Relaxed crystal structures

Mg8InBi6 (R-3), relaxed in r2SCAN+rVV10:
{"group": "R-3", "cell": {"a": 8.118, "c": 22.272}, "sites": [["Mg", "6c", 0, 0, 0.3349], ["Mg", "18f", 0.0052, 0.3245, 0.1237], ["In", "3a", 0, 0, 0], ["Bi", "18f", 0.0046, 0.3467, 0.9249]]}

Mg5InBi4 (P-3m1), relaxed in r2SCAN+rVV10:
{"group": "P-3m1", "cell": {"a": 4.679, "c": 15.093}, "sites": [["In", "1a", 0, 0, 0], ["Mg", "1b", 0, 0, 0.5], ["Bi", "2d", "1/3", "2/3", 0.1203], ["Mg", "2d", "2/3", "1/3", 0.1927], ["Mg", "2d", "1/3", "2/3", 0.319], ["Bi", "2d", "2/3", "1/3", 0.3914]]}

Mg4Bi3 (P-3m1), relaxed in r2SCAN+rVV10:
{"group": "P-3m1", "cell": {"a": 4.643, "c": 21.565}, "sites": [["Bi", "2d", "1/3", "2/3", 0.0584], ["Mg", "2d", "2/3", "1/3", 0.1129], ["Mg", "2d", "1/3", "2/3", 0.1995], ["Bi", "2d", "2/3", "1/3", 0.2533], ["Mg", "2c", 0, 0, 0.328], ["Bi", "2d", "1/3", "2/3", 0.4051], ["Mg", "2d", "2/3", "1/3", 0.4557]]}

MgIn2 (I4/mmm), relaxed in r2SCAN+rVV10:
{"group": "I4/mmm", "cell": {"a": 3.274, "c": 13.154}, "sites": [["Mg", "2a", 0, 0, 0], ["In", "4e", 0, 0, 0.3386]]}

MgIn2 (I41/amd), no spin, relaxed in r2SCAN+rVV10:
{"group": "I4_1/amd", "origin": 2, "cell": {"a": 4.52, "c": 27.513}, "sites": [["Mg", "8e", 0, 0.25, 0.2928], ["In", "8e", 0, 0.25, 0.1244], ["In", "8e", 0, 0.25, 0.7892]]}

Mg8Bi7 (P-3m1), relaxed in r2SCAN+rVV10:
{"group": "P-3m1", "cell": {"a": 4.715, "c": 22.479}, "sites": [["Bi", "1a", 0, 0, 0], ["Bi", "2d", "1/3", "2/3", 0.0807], ["Mg", "2d", "2/3", "1/3", 0.1326], ["Mg", "2d", "1/3", "2/3", 0.218], ["Bi", "2d", "2/3", "1/3", 0.2642], ["Mg", "2c", 0, 0, 0.339], ["Bi", "2d", "1/3", "2/3", 0.4094], ["Mg", "2d", "2/3", "1/3", 0.4574]]}

Mg32InBi26 (P-31m), relaxed in r2SCAN+rVV10:
{"group": "P-31m", "cell": {"a": 8.103, "c": 29.68}, "sites": [["Bi", "2c", "1/3", "2/3", 0], ["Bi", "6k", 0.3167, 0, 0.0578], ["Mg", "6k", 0.6501, 0, 0.0952], ["Mg", "6k", 0.3335, 0, 0.1591], ["Bi", "6k", 0.6677, 0, 0.1959], ["Mg", "2e", 0, 0, 0.2506], ["Mg", "4h", "1/3", "2/3", 0.2513], ["Bi", "6k", 0.33, 0, 0.3062], ["Mg", "6k", 0.6617, 0, 0.3428], ["Mg", "6k", 0.3248, 0, 0.4073], ["Bi", "6k", 0.6573, 0, 0.4436], ["In", "1b", 0, 0, 0.5], ["Mg", "2d", "1/3", "2/3", 0.5]]}

Mg3In4 (I4/mmm), relaxed in r2SCAN+rVV10:
{"group": "I4/mmm", "cell": {"a": 3.234, "c": 30.609}, "sites": [["Mg", "2a", 0, 0, 0], ["Mg", "4e", 0, 0, 0.1401], ["In", "4e", 0, 0, 0.4299], ["In", "4e", 0, 0, 0.289]]}

Mg3In4 (Cmmm), relaxed in r2SCAN+rVV10:
{"group": "Cmmm", "cell": {"a": 3.272, "b": 30.776, "c": 3.186}, "sites": [["Mg", "2a", 0, 0, 0], ["Mg", "4i", 0, 0.1397, 0], ["In", "4j", 0, 0.2919, 0.5], ["In", "4j", 0, 0.4301, 0.5]]}

Mg3In3Bi (Cmmm), relaxed in r2SCAN+rVV10:
{"group": "Cmmm", "cell": {"a": 4.587, "b": 32.535, "c": 4.594}, "sites": [["Mg", "2a", 0, 0, 0], ["Mg", "2c", 0.5, 0, 0.5], ["In", "4i", 0, 0.4319, 0], ["In", "4j", 0, 0.0648, 0.5], ["Mg", "4i", 0, 0.1328, 0], ["Mg", "4j", 0, 0.367, 0.5], ["In", "4i", 0, 0.2851, 0], ["Bi", "4j", 0, 0.1941, 0.5]]}

Mg4In5 (Cmmm), relaxed in r2SCAN+rVV10:
{"group": "Cmmm", "cell": {"a": 3.243, "b": 39.487, "c": 3.203}, "sites": [["In", "2c", 0.5, 0, 0.5], ["Mg", "4i", 0, 0.0548, 0], ["In", "4j", 0, 0.3907, 0.5], ["Mg", "4i", 0, 0.1637, 0], ["In", "4j", 0, 0.2829, 0.5]]}

Mg2In3 (Cmmm), relaxed in r2SCAN+rVV10:
{"group": "Cmmm", "cell": {"a": 3.304, "b": 22.077, "c": 3.172}, "sites": [["In", "2c", 0.5, 0, 0.5], ["Mg", "4i", 0, 0.0966, 0], ["In", "4j", 0, 0.3083, 0.5]]}

Mg3In4 (Cmmm), relaxed in r2SCAN+rVV10:
{"group": "Cmmm", "cell": {"a": 4.552, "b": 31.988, "c": 4.391}, "sites": [["In", "2a", 0, 0, 0], ["Mg", "4i", 0, 0.4277, 0], ["Mg", "4i", 0, 0.1444, 0], ["Mg", "4i", 0, 0.2851, 0], ["In", "2c", 0.5, 0, 0.5], ["In", "4j", 0, 0.075, 0.5], ["In", "4j", 0, 0.3557, 0.5], ["In", "4j", 0, 0.2145, 0.5]]}

Mg3In4 (R-3), relaxed in r2SCAN+rVV10:
{"group": "R-3", "cell": {"a": 13.412, "c": 6.249}, "sites": [["Mg", "18f", 0.0519, 0.2392, 0.1804], ["In", "18f", 0.2446, 0.1932, 0.3189], ["In", "3a", 0, 0, 0], ["In", "3b", 0, 0, 0.5]]}
